Relaxed structures from a DFT study of the bcc Mo(110) / FeB-type TiSi(010) junction

They can include metastable forms and reference structures, such as a clean host or a free molecule. Learned potentials proposed many of the starting structures, and made any amorphous part.

The stack (Mo70Si43Ti43), relaxed in r2SCAN under constraints:
156
Lattice="8.1926 0 0 1.2128 11.9417 0 0 0 36" pbc="T T F"
Mo 1.506 0.426 6.5
Mo 4.519 1.279 6.5
Mo 7.531 2.132 6.5
Mo 2.351 2.985 6.5
Mo 5.364 3.838 6.5
Mo 8.376 4.691 6.5
Mo 3.196 5.544 6.5
Mo 6.209 6.397 6.5
Mo 1.029 7.25 6.5
Mo 4.042 8.103 6.5
Mo 7.054 8.956 6.5
Mo 1.874 9.809 6.5
Mo 4.887 10.662 6.5
Mo 7.899 11.515 6.5
Mo 0 0 8.731
Mo 3.013 0.853 8.731
Mo 6.025 1.706 8.731
Mo 0.845 2.559 8.731
Mo 3.858 3.412 8.731
Mo 6.87 4.265 8.731
Mo 1.69 5.118 8.731
Mo 4.703 5.971 8.731
Mo 7.715 6.824 8.731
Mo 2.535 7.677 8.731
Mo 5.548 8.53 8.731
Mo 8.56 9.383 8.731
Mo 3.38 10.236 8.731
Mo 6.393 11.089 8.731
Mo 1.501 0.43 10.964
Mo 4.515 1.284 10.959
Mo 7.524 2.133 10.974
Mo 2.34 2.992 10.961
Mo 5.36 3.839 10.966
Mo 8.37 4.689 10.973
Mo 3.188 5.548 10.956
Mo 6.216 6.39 10.978
Mo 1.032 7.244 10.965
Mo 4.048 8.104 10.961
Mo 7.065 8.949 10.971
Mo 1.881 9.812 10.965
Mo 4.893 10.658 10.963
Mo 7.907 11.51 10.965
Mo 2.978 0.847 13.162
Mo 6.017 1.7 13.173
Mo 0.803 2.572 13.216
Mo 3.833 3.449 13.159
Mo 1.643 5.122 13.196
Mo 4.693 5.973 13.17
Mo 7.729 6.796 13.213
Mo 2.55 7.689 13.171
Mo 5.599 8.524 13.196
Mo 8.589 9.37 13.181
Mo 3.42 10.243 13.193
Mo 6.399 11.082 13.196
Mo 1.225 11.93 13.208
Mo 6.861 4.259 13.258
Mo 4.471 1.36 15.224
Mo 4.159 8.13 15.34
Mo 1.485 0.442 15.45
Mo 2.224 2.99 15.372
Mo 5.291 3.875 15.44
Mo 3.108 5.557 15.358
Mo 1.101 7.279 15.402
Mo 2.015 9.843 15.421
Mo 7.936 11.377 15.374
Mo 7.409 2.065 15.486
Mo 6.246 6.404 15.465
Mo 7.126 8.883 15.452
Mo 4.982 10.692 15.485
Mo 8.345 4.618 15.675
Si 5.654 0.697 17.205
Si 4.473 5.659 17.345
Si 2.808 7.844 17.327
Si 8.928 9.3 17.448
Ti 3.157 1.233 17.491
Si 0.694 2.411 17.51
Si 6.756 5.319 17.747
Si 6.548 10.347 17.684
Ti 3.613 10.354 17.78
Ti 9.182 11.885 17.81
Ti 2.598 4.048 17.869
Ti 5.584 7.926 17.879
Ti 5.766 3.012 18.015
Ti 8.758 6.809 17.966
Si 7.222 1.702 19.64
Si 3.857 2.687 19.636
Ti 8.13 4.241 19.637
Ti 4.981 0.252 19.7
Si 2.134 5.708 19.68
Si 7.011 6.777 19.738
Ti 7.892 9.232 19.739
Si 5.228 9.654 19.709
Si 2.021 10.645 19.722
Ti 1.638 1.238 19.779
Ti 4.797 5.202 19.794
Ti 3.03 8.211 19.832
Si 3.487 1.289 21.532
Si 0.277 2.474 21.513
Ti 5.748 2.815 21.491
Ti 2.469 3.856 21.52
Si 6.646 5.257 21.531
Si 3.411 6.412 21.547
Ti 0.691 6.812 21.532
Ti 5.574 7.839 21.549
Si 6.55 10.42 21.541
Ti 8.733 11.834 21.497
Si 1.524 9.264 21.555
Ti 3.83 10.789 21.561
Ti 1.653 1.263 23.34
Si 7.129 1.665 23.337
Si 3.93 2.787 23.34
Ti 4.792 5.226 23.335
Si 7.056 6.769 23.349
Ti 3.031 8.21 23.345
Ti 4.96 0.25 23.352
Ti 8.097 4.227 23.352
Si 2.068 5.635 23.355
Ti 7.916 9.217 23.354
Si 5.207 9.625 23.356
Si 1.991 10.765 23.354
Si 3.479 1.301 25.168
Si 0.28 2.441 25.168
Ti 5.746 2.846 25.168
Ti 2.445 3.856 25.168
Si 6.614 5.282 25.168
Si 3.415 6.422 25.168
Ti 8.881 6.827 25.168
Ti 5.58 7.837 25.168
Si 1.556 9.262 25.168
Si 6.55 10.402 25.168
Ti 3.823 10.807 25.168
Ti 8.715 11.817 25.168
Ti 4.955 0.244 26.984
Ti 1.655 1.254 26.984
Si 7.12 1.659 26.984
Si 3.922 2.799 26.984
Ti 8.091 4.224 26.984
Ti 4.79 5.235 26.984
Si 2.063 5.639 26.984
Si 7.057 6.779 26.984
Ti 3.033 8.205 26.984
Ti 7.925 9.215 26.984
Si 5.198 9.62 26.984
Si 2 10.76 26.984
Si 3.479 1.301 28.8
Si 0.28 2.441 28.8
Ti 5.746 2.846 28.8
Ti 2.445 3.856 28.8
Si 6.614 5.282 28.8
Si 3.415 6.422 28.8
Ti 8.881 6.827 28.8
Ti 5.58 7.837 28.8
Si 1.556 9.262 28.8
Si 6.55 10.402 28.8
Ti 3.823 10.807 28.8
Ti 8.715 11.817 28.8

The stack (Mo70Si43Ti43), relaxed in r2SCAN under constraints:
156
Lattice="8.1926 0 0 1.2128 11.9417 0 0 0 36" pbc="T T F"
Mo 1.506 0.426 6.5
Mo 4.519 1.279 6.5
Mo 7.531 2.132 6.5
Mo 2.351 2.985 6.5
Mo 5.364 3.838 6.5
Mo 8.376 4.691 6.5
Mo 3.196 5.544 6.5
Mo 6.209 6.397 6.5
Mo 1.029 7.25 6.5
Mo 4.042 8.103 6.5
Mo 7.054 8.956 6.5
Mo 1.874 9.809 6.5
Mo 4.887 10.662 6.5
Mo 7.899 11.515 6.5
Mo 0 0 8.731
Mo 3.013 0.853 8.731
Mo 6.025 1.706 8.731
Mo 0.845 2.559 8.731
Mo 3.858 3.412 8.731
Mo 6.87 4.265 8.731
Mo 1.69 5.118 8.731
Mo 4.703 5.971 8.731
Mo 7.715 6.824 8.731
Mo 2.535 7.677 8.731
Mo 5.548 8.53 8.731
Mo 8.56 9.383 8.731
Mo 3.38 10.236 8.731
Mo 6.393 11.089 8.731
Mo 1.506 0.423 10.968
Mo 4.517 1.276 10.959
Mo 7.534 2.138 10.957
Mo 2.344 2.993 10.972
Mo 5.364 3.841 10.955
Mo 8.376 4.704 10.975
Mo 3.199 5.552 10.968
Mo 6.213 6.401 10.976
Mo 1.033 7.247 10.967
Mo 4.04 8.103 10.971
Mo 7.063 8.944 10.972
Mo 1.879 9.807 10.97
Mo 4.886 10.652 10.963
Mo 7.9 11.508 10.96
Mo 8.181 0.023 13.166
Mo 3.004 0.843 13.192
Mo 6.032 1.712 13.155
Mo 0.84 2.564 13.209
Mo 3.837 3.413 13.16
Mo 6.872 4.265 13.186
Mo 1.683 5.136 13.219
Mo 4.719 5.965 13.18
Mo 2.513 7.681 13.201
Mo 5.566 8.524 13.205
Mo 8.573 9.358 13.187
Mo 3.4 10.242 13.216
Mo 6.372 11.058 13.178
Mo 7.721 6.827 13.266
Mo 4.516 1.259 15.286
Mo 5.368 3.844 15.335
Mo 4.085 8.003 15.323
Mo 1.869 9.92 15.346
Mo 7.793 11.478 15.302
Mo 7.514 2.164 15.423
Mo 8.396 4.718 15.45
Mo 3.178 5.503 15.407
Mo 1.51 0.502 15.483
Mo 2.349 3.006 15.465
Mo 6.245 6.382 15.52
Mo 7.114 8.941 15.47
Mo 1.126 7.286 15.603
Mo 4.804 10.592 15.597
Si 7.845 0.21 17.241
Si 3.242 1.145 17.398
Si 6.734 4.357 17.386
Si 5.548 8.263 17.356
Si 3.065 8.932 17.357
Ti 5.867 1.673 17.482
Si 1.66 4.903 17.521
Si 8.84 9.61 17.516
Ti 3.993 3.686 17.591
Ti 6.382 10.81 17.843
Ti 0.655 2.527 17.862
Ti 7.861 7.07 17.917
Ti 3.562 6.59 18
Ti 2.96 11.246 18.175
Si 7.8 9.219 19.648
Si 6.604 2.363 19.731
Si 4.822 5.192 19.675
Si 1.51 6.343 19.668
Si 4.645 10.254 19.705
Ti 8.773 11.799 19.73
Ti 4.294 0.871 19.783
Si 1.641 1.271 19.788
Ti 7.503 4.801 19.812
Ti 5.652 7.781 19.85
Ti 2.326 8.811 19.771
Ti 2.492 3.885 19.865
Ti 3.339 6.411 21.547
Ti 8.206 7.433 21.528
Si 9.146 9.998 21.529
Ti 6.449 10.408 21.549
Si 6.126 0.914 21.568
Si 2.935 2.048 21.589
Ti 8.402 2.461 21.586
Ti 5.097 3.456 21.575
Si 1.064 4.925 21.6
Si 6.048 5.988 21.568
Si 4.173 8.873 21.564
Ti 3.161 11.407 21.561
Ti 4.295 0.848 23.386
Si 1.57 1.254 23.389
Si 6.567 2.391 23.385
Ti 2.53 3.832 23.385
Ti 7.426 4.837 23.383
Si 4.702 5.24 23.385
Si 1.507 6.4 23.382
Ti 5.666 7.805 23.369
Ti 2.361 8.837 23.365
Si 7.837 9.22 23.366
Si 4.64 10.356 23.382
Ti 8.805 11.781 23.373
Si 6.116 0.904 25.198
Si 2.917 2.044 25.198
Ti 8.383 2.448 25.198
Ti 5.082 3.459 25.198
Si 1.058 4.884 25.198
Si 6.052 6.024 25.198
Ti 3.325 6.429 25.198
Ti 8.217 7.439 25.198
Si 4.193 8.865 25.198
Si 9.188 10.005 25.198
Ti 6.46 10.41 25.198
Ti 3.16 11.42 25.198
Ti 4.292 0.857 27.014
Si 1.565 1.261 27.014
Si 6.559 2.401 27.014
Ti 2.535 3.827 27.014
Ti 7.427 4.837 27.014
Si 4.7 5.242 27.014
Si 1.502 6.382 27.014
Ti 5.67 7.807 27.014
Ti 2.37 8.818 27.014
Si 7.835 9.223 27.014
Si 4.637 10.362 27.014
Ti 8.805 11.788 27.014
Si 6.116 0.904 28.83
Si 2.917 2.044 28.83
Ti 8.383 2.448 28.83
Ti 5.082 3.459 28.83
Si 1.058 4.884 28.83
Si 6.052 6.024 28.83
Ti 3.325 6.429 28.83
Ti 8.217 7.439 28.83
Si 4.193 8.865 28.83
Si 9.188 10.005 28.83
Ti 6.46 10.41 28.83
Ti 3.16 11.42 28.83

The stack (Mo70Si42Ti42), relaxed in r2SCAN under constraints:
154
Lattice="8.1926 0 0 1.2128 11.9417 0 0 0 36" pbc="T T F"
Mo 1.506 0.426 6.5
Mo 4.519 1.279 6.5
Mo 7.531 2.132 6.5
Mo 2.351 2.985 6.5
Mo 5.364 3.838 6.5
Mo 8.376 4.691 6.5
Mo 3.196 5.544 6.5
Mo 6.209 6.397 6.5
Mo 1.029 7.25 6.5
Mo 4.042 8.103 6.5
Mo 7.054 8.956 6.5
Mo 1.874 9.809 6.5
Mo 4.887 10.662 6.5
Mo 7.899 11.515 6.5
Mo 0 0 8.731
Mo 3.013 0.853 8.731
Mo 6.025 1.706 8.731
Mo 0.845 2.559 8.731
Mo 3.858 3.412 8.731
Mo 6.87 4.265 8.731
Mo 1.69 5.118 8.731
Mo 4.703 5.971 8.731
Mo 7.715 6.824 8.731
Mo 2.535 7.677 8.731
Mo 5.548 8.53 8.731
Mo 8.56 9.383 8.731
Mo 3.38 10.236 8.731
Mo 6.393 11.089 8.731
Mo 1.518 0.417 10.972
Mo 4.521 1.28 10.967
Mo 7.53 2.126 10.965
Mo 2.351 2.982 10.956
Mo 5.361 3.846 10.96
Mo 8.373 4.688 10.958
Mo 3.194 5.55 10.959
Mo 6.203 6.404 10.978
Mo 1.025 7.257 10.96
Mo 4.042 8.105 10.973
Mo 7.055 8.963 10.973
Mo 1.879 9.81 10.973
Mo 4.895 10.652 10.974
Mo 7.903 11.516 10.968
Mo 1.655 5.123 13.147
Mo 3.012 0.844 13.196
Mo 6.019 1.73 13.172
Mo 0.841 2.541 13.183
Mo 3.859 3.431 13.169
Mo 6.869 4.254 13.214
Mo 4.683 5.972 13.2
Mo 7.709 6.814 13.169
Mo 2.549 7.689 13.201
Mo 8.559 9.393 13.184
Mo 3.409 10.228 13.231
Mo 6.413 11.1 13.201
Mo 1.238 11.938 13.22
Mo 5.549 8.518 13.258
Mo 2.239 2.968 15.294
Mo 3.089 5.498 15.338
Mo 1.034 7.276 15.345
Mo 4.556 1.395 15.36
Mo 7.537 2.078 15.379
Mo 8.349 4.692 15.425
Mo 6.165 6.372 15.409
Mo 7.123 8.916 15.405
Mo 1.975 9.894 15.395
Mo 5.015 10.691 15.411
Mo 7.909 11.526 15.391
Mo 5.285 3.855 15.515
Mo 1.61 0.378 15.596
Mo 4.02 8.044 15.608
Si 0.774 2.032 17.479
Si 6.933 4.819 17.503
Si 4.137 5.885 17.502
Si 1.948 8.614 17.528
Si 6.843 10.187 17.547
Si 3.959 0.567 17.582
Ti 3.145 3.342 17.637
Ti 6.158 2.175 17.687
Ti 1.223 6.107 17.683
Ti 4.106 10.177 17.739
Ti 9.252 11.307 17.705
Ti 6.146 7.526 17.759
Ti 2.104 0.708 19.433
Ti 8.565 3.716 19.436
Ti 3.506 7.661 19.445
Si 7.637 1.142 19.476
Si 4.383 2.18 19.495
Ti 5.282 4.659 19.498
Si 2.627 5.085 19.465
Si 7.538 6.226 19.465
Ti 8.33 8.716 19.459
Si 5.66 9.168 19.528
Si 2.405 10.168 19.521
Ti 6.656 11.672 19.61
Si 3.902 0.762 21.325
Si 0.759 1.923 21.288
Ti 6.216 2.292 21.312
Ti 2.934 3.321 21.313
Si 7.094 4.736 21.294
Si 3.897 5.892 21.294
Ti 1.173 6.252 21.3
Ti 6.067 7.3 21.307
Si 1.997 8.694 21.3
Si 7.02 9.861 21.339
Ti 4.269 10.262 21.338
Ti 9.182 11.282 21.328
Ti 2.108 0.709 23.126
Si 7.598 1.13 23.122
Si 4.389 2.255 23.127
Ti 0.375 3.692 23.118
Ti 5.261 4.694 23.111
Si 2.546 5.102 23.12
Si 7.53 6.225 23.117
Ti 3.5 7.665 23.115
Ti 8.384 8.662 23.126
Si 5.665 9.076 23.132
Si 2.453 10.205 23.128
Ti 6.636 11.653 23.125
Si 3.945 0.76 24.94
Si 0.746 1.9 24.94
Ti 6.212 2.305 24.94
Ti 2.911 3.315 24.94
Si 7.08 4.741 24.94
Si 3.881 5.881 24.94
Ti 1.154 6.285 24.94
Ti 6.046 7.296 24.94
Si 2.022 8.721 24.94
Si 7.016 9.861 24.94
Ti 4.289 10.266 24.94
Ti 9.181 11.276 24.94
Ti 2.121 0.713 26.756
Si 7.587 1.118 26.756
Si 4.388 2.258 26.756
Ti 8.557 3.683 26.756
Ti 5.256 4.694 26.756
Si 2.529 5.098 26.756
Si 7.523 6.238 26.756
Ti 3.499 7.664 26.756
Ti 8.391 8.674 26.756
Si 5.664 9.079 26.756
Si 2.466 10.219 26.756
Ti 6.634 11.644 26.756
Si 3.945 0.76 28.572
Si 0.746 1.9 28.572
Ti 6.212 2.305 28.572
Ti 2.911 3.315 28.572
Si 7.08 4.741 28.572
Si 3.881 5.881 28.572
Ti 1.154 6.285 28.572
Ti 6.046 7.296 28.572
Si 2.022 8.721 28.572
Si 7.016 9.861 28.572
Ti 4.289 10.266 28.572
Ti 9.181 11.276 28.572

The stack (Mo70Si43Ti43), relaxed in r2SCAN under constraints:
156
Lattice="8.1926 0 0 1.2128 11.9417 0 0 0 36" pbc="T T F"
Mo 1.506 0.426 6.5
Mo 4.519 1.279 6.5
Mo 7.531 2.132 6.5
Mo 2.351 2.985 6.5
Mo 5.364 3.838 6.5
Mo 8.376 4.691 6.5
Mo 3.196 5.544 6.5
Mo 6.209 6.397 6.5
Mo 1.029 7.25 6.5
Mo 4.042 8.103 6.5
Mo 7.054 8.956 6.5
Mo 1.874 9.809 6.5
Mo 4.887 10.662 6.5
Mo 7.899 11.515 6.5
Mo 0 0 8.731
Mo 3.013 0.853 8.731
Mo 6.025 1.706 8.731
Mo 0.845 2.559 8.731
Mo 3.858 3.412 8.731
Mo 6.87 4.265 8.731
Mo 1.69 5.118 8.731
Mo 4.703 5.971 8.731
Mo 7.715 6.824 8.731
Mo 2.535 7.677 8.731
Mo 5.548 8.53 8.731
Mo 8.56 9.383 8.731
Mo 3.38 10.236 8.731
Mo 6.393 11.089 8.731
Mo 1.507 0.432 10.964
Mo 4.52 1.286 10.963
Mo 7.537 2.139 10.968
Mo 2.347 2.989 10.978
Mo 5.36 3.843 10.969
Mo 8.375 4.691 10.975
Mo 3.196 5.543 10.969
Mo 6.211 6.397 10.977
Mo 1.027 7.238 10.97
Mo 4.042 8.103 10.966
Mo 7.06 8.952 10.963
Mo 1.878 9.807 10.963
Mo 4.889 10.66 10.964
Mo 7.899 11.513 10.958
Mo 0.004 0.009 13.174
Mo 3.018 0.858 13.195
Mo 6.047 1.712 13.167
Mo 0.846 2.566 13.227
Mo 3.835 3.425 13.2
Mo 6.862 4.263 13.213
Mo 1.684 5.111 13.232
Mo 4.699 5.973 13.196
Mo 7.698 6.814 13.205
Mo 2.521 7.67 13.177
Mo 5.554 8.529 13.202
Mo 8.577 9.362 13.165
Mo 3.394 10.255 13.19
Mo 6.386 11.069 13.179
Mo 4.526 1.266 15.297
Mo 7.874 11.476 15.315
Mo 1.533 0.454 15.439
Mo 7.521 2.134 15.448
Mo 5.325 3.842 15.392
Mo 3.181 5.539 15.435
Mo 0.991 7.24 15.422
Mo 3.994 8.115 15.353
Mo 1.873 9.826 15.371
Mo 2.35 2.967 15.524
Mo 8.407 4.684 15.495
Mo 6.229 6.419 15.457
Mo 7.119 8.974 15.461
Mo 4.901 10.632 15.492
Si 8.056 0.135 17.292
Si 5.461 8.472 17.307
Si 3.223 0.856 17.384
Si 6.703 4.381 17.385
Si 2.406 7.807 17.39
Ti 5.902 1.494 17.465
Si 1.846 4.867 17.522
Ti 4.657 6.112 17.58
Si 8.818 9.61 17.581
Ti 3.188 10.409 17.675
Ti 0.53 2.618 17.904
Ti 4.046 3.402 17.867
Ti 7.758 7.142 17.918
Ti 6.386 10.755 17.932
Si 1.536 1.171 19.722
Si 6.365 2.402 19.721
Si 1.341 6.287 19.68
Si 7.661 9.221 19.697
Ti 8.645 11.8 19.739
Ti 4.162 0.835 19.816
Ti 5.505 7.785 19.839
Ti 2.134 8.752 19.794
Si 4.495 10.27 19.783
Ti 7.19 4.876 19.855
Si 4.505 5.202 19.851
Ti 2.272 3.848 19.956
Si 5.967 0.908 21.583
Si 2.732 2.004 21.612
Ti 8.225 2.447 21.569
Ti 4.889 3.432 21.634
Si 0.818 4.929 21.628
Si 5.823 6.01 21.648
Ti 3.098 6.417 21.638
Ti 8.006 7.425 21.555
Si 3.993 8.843 21.601
Si 8.979 9.996 21.561
Ti 6.285 10.4 21.592
Ti 2.982 11.387 21.586
Ti 4.108 0.834 23.416
Si 1.373 1.239 23.415
Si 6.385 2.374 23.415
Ti 2.316 3.818 23.416
Ti 7.213 4.82 23.437
Si 4.491 5.223 23.441
Si 1.282 6.386 23.43
Ti 5.472 7.8 23.432
Ti 2.168 8.82 23.409
Si 7.651 9.205 23.406
Si 4.449 10.341 23.419
Ti 8.614 11.766 23.415
Si 5.916 0.89 25.239
Si 2.718 2.03 25.239
Ti 8.183 2.435 25.239
Ti 4.883 3.445 25.239
Si 0.859 4.871 25.239
Si 5.853 6.011 25.239
Ti 3.126 6.415 25.239
Ti 8.018 7.426 25.239
Si 3.994 8.851 25.239
Si 8.988 9.991 25.239
Ti 6.261 10.396 25.239
Ti 2.961 11.406 25.239
Ti 4.093 0.843 27.055
Si 1.366 1.248 27.055
Si 6.36 2.388 27.055
Ti 2.336 3.813 27.055
Ti 7.228 4.824 27.055
Si 4.501 5.228 27.055
Si 1.302 6.368 27.055
Ti 5.471 7.794 27.055
Ti 2.17 8.804 27.055
Si 7.636 9.209 27.055
Si 4.437 10.349 27.055
Ti 8.606 11.774 27.055
Si 5.916 0.89 28.871
Si 2.718 2.03 28.871
Ti 8.183 2.435 28.871
Ti 4.883 3.445 28.871
Si 0.859 4.871 28.871
Si 5.853 6.011 28.871
Ti 3.126 6.415 28.871
Ti 8.018 7.426 28.871
Si 3.994 8.851 28.871
Si 8.988 9.991 28.871
Ti 6.261 10.396 28.871
Ti 2.961 11.406 28.871

The stack (Mo70Si44Ti44), relaxed in r2SCAN under constraints:
158
Lattice="8.1926 0 0 1.2128 11.9417 0 0 0 36" pbc="T T F"
Mo 1.506 0.426 6.5
Mo 4.519 1.279 6.5
Mo 7.531 2.132 6.5
Mo 2.351 2.985 6.5
Mo 5.364 3.838 6.5
Mo 8.376 4.691 6.5
Mo 3.196 5.544 6.5
Mo 6.209 6.397 6.5
Mo 1.029 7.25 6.5
Mo 4.042 8.103 6.5
Mo 7.054 8.956 6.5
Mo 1.874 9.809 6.5
Mo 4.887 10.662 6.5
Mo 7.899 11.515 6.5
Mo 0 0 8.731
Mo 3.013 0.853 8.731
Mo 6.025 1.706 8.731
Mo 0.845 2.559 8.731
Mo 3.858 3.412 8.731
Mo 6.87 4.265 8.731
Mo 1.69 5.118 8.731
Mo 4.703 5.971 8.731
Mo 7.715 6.824 8.731
Mo 2.535 7.677 8.731
Mo 5.548 8.53 8.731
Mo 8.56 9.383 8.731
Mo 3.38 10.236 8.731
Mo 6.393 11.089 8.731
Mo 5.357 3.839 10.942
Mo 8.378 4.696 10.947
Mo 1.498 0.401 10.977
Mo 4.509 1.262 10.955
Mo 7.528 2.112 10.953
Mo 2.344 2.976 10.952
Mo 3.202 5.56 10.956
Mo 6.213 6.42 10.958
Mo 1.044 7.268 10.97
Mo 4.04 8.127 10.984
Mo 7.057 8.963 10.977
Mo 1.876 9.812 11
Mo 4.88 10.655 10.987
Mo 7.898 11.497 10.978
Mo 6.006 1.692 13.14
Mo 3.837 3.41 13.142
Mo 6.86 4.256 13.101
Mo 1.711 5.123 13.145
Mo 4.724 6.006 13.147
Mo 2.983 0.836 13.198
Mo 0.835 2.54 13.165
Mo 7.756 6.848 13.173
Mo 2.562 7.706 13.249
Mo 5.565 8.56 13.25
Mo 6.365 11.057 13.212
Mo 9.388 11.927 13.24
Mo 8.585 9.372 13.271
Mo 3.362 10.231 13.326
Mo 4.42 1.254 15.306
Mo 7.412 2.213 15.344
Mo 5.305 3.853 15.295
Mo 8.357 4.643 15.297
Mo 6.292 6.375 15.284
Mo 2.332 3.047 15.404
Mo 3.325 5.559 15.388
Mo 1.157 7.14 15.439
Mo 7.759 11.526 15.398
Mo 1.391 0.49 15.504
Mo 4.139 8.047 15.539
Mo 7.175 8.954 15.512
Mo 4.748 10.635 15.602
Mo 1.912 9.766 15.71
Si 1.796 4.947 17.225
Si 7.714 0.7 17.265
Si 3.023 1.432 17.361
Si 6.625 4.051 17.393
Ti 5.577 1.767 17.548
Si 5.116 6.066 17.501
Ti 7.845 6.172 17.564
Si 8.823 8.369 17.594
Ti 0.744 2.791 17.705
Ti 6.046 8.412 17.662
Si 3.689 9.486 17.811
Si 8.216 10.533 17.846
Ti 2.765 7.117 18.046
Ti 3.93 3.875 18.066
Ti 5.714 11.184 18.076
Ti 2.613 11.734 18.343
Ti 6.877 0.399 19.827
Si 5.833 2.879 19.776
Ti 6.612 5.388 19.84
Si 3.987 5.807 19.832
Si 8.837 6.964 19.773
Ti 1.686 9.45 19.78
Si 7.055 9.75 19.846
Ti 3.563 1.429 19.876
Ti 1.743 4.485 19.862
Si 0.896 1.814 19.951
Ti 4.843 8.363 20.008
Si 4.019 10.835 20.016
Ti 4.343 4.015 21.644
Ti 2.55 6.959 21.646
Ti 1.225 0.028 21.715
Si 5.382 1.477 21.683
Si 2.176 2.634 21.708
Ti 7.628 3.006 21.703
Si 8.459 5.47 21.669
Si 5.293 6.556 21.699
Ti 7.444 8.005 21.716
Si 8.432 10.558 21.666
Si 3.4 9.409 21.756
Ti 5.747 10.974 21.757
Ti 6.846 0.414 23.509
Ti 3.541 1.417 23.518
Si 0.821 1.828 23.518
Si 5.799 2.958 23.506
Ti 1.759 4.397 23.504
Ti 6.666 5.396 23.516
Si 3.939 5.794 23.503
Si 0.746 6.934 23.503
Ti 4.92 8.36 23.517
Ti 1.598 9.383 23.516
Si 7.1 9.784 23.523
Si 3.891 10.919 23.537
Ti 1.191 0.04 25.334
Si 5.36 1.465 25.334
Si 2.162 2.605 25.334
Ti 7.627 3.01 25.334
Ti 4.327 4.021 25.334
Si 8.495 5.446 25.334
Si 5.297 6.586 25.334
Ti 2.57 6.991 25.334
Ti 7.462 8.001 25.334
Si 3.438 9.427 25.334
Si 8.432 10.567 25.334
Ti 5.705 10.971 25.334
Ti 6.837 0.408 27.15
Ti 3.536 1.418 27.15
Si 0.809 1.823 27.15
Si 5.803 2.963 27.15
Ti 1.779 4.389 27.15
Ti 6.672 5.399 27.15
Si 3.944 5.804 27.15
Si 0.746 6.944 27.15
Ti 4.915 8.369 27.15
Ti 1.614 9.379 27.15
Si 7.08 9.784 27.15
Si 3.881 10.924 27.15
Ti 1.191 0.04 28.966
Si 5.36 1.465 28.966
Si 2.162 2.605 28.966
Ti 7.627 3.01 28.966
Ti 4.327 4.021 28.966
Si 8.495 5.446 28.966
Si 5.297 6.586 28.966
Ti 2.57 6.991 28.966
Ti 7.462 8.001 28.966
Si 3.438 9.427 28.966
Si 8.432 10.567 28.966
Ti 5.705 10.971 28.966
